Relaxed surfaces of MgPSe3 (R-3)

Miller indices refer to the conventional cell with roughly a = 6.4 Å, c = 19.9 Å. A slab's termination, or an adsorbate's site, needn't be the most stable one. Unless it was free, the lattice is the bulk crystal's, which may come from another functional.

A (0001) slab (4 Mg, 4 P and 12 Se atoms), relaxed in r2SCAN+rVV10:
20
Lattice="6.3938 0 0 -3.1969 5.5372 0 0 0 24.4926" pbc="T T F"
Se 1.045 1.829 7.148
Se -2.135 3.718 7.148
Se 1.09 5.527 7.148
P 0 0 7.756
Mg 3.197 1.846 8.845
Mg 0 3.691 8.874
P 0 0 9.975
Se 2.11 0.015 10.575
Se 5.326 1.82 10.575
Se 2.154 3.702 10.575
Se 1.068 1.871 13.917
Se -2.11 3.677 13.917
Se 1.042 5.526 13.917
P 0 3.691 14.518
Mg 0 0 15.618
Mg 3.197 1.846 15.648
P 0 3.691 16.737
Se -1.045 1.862 17.345
Se 2.106 3.701 17.345
Se -1.062 5.511 17.345
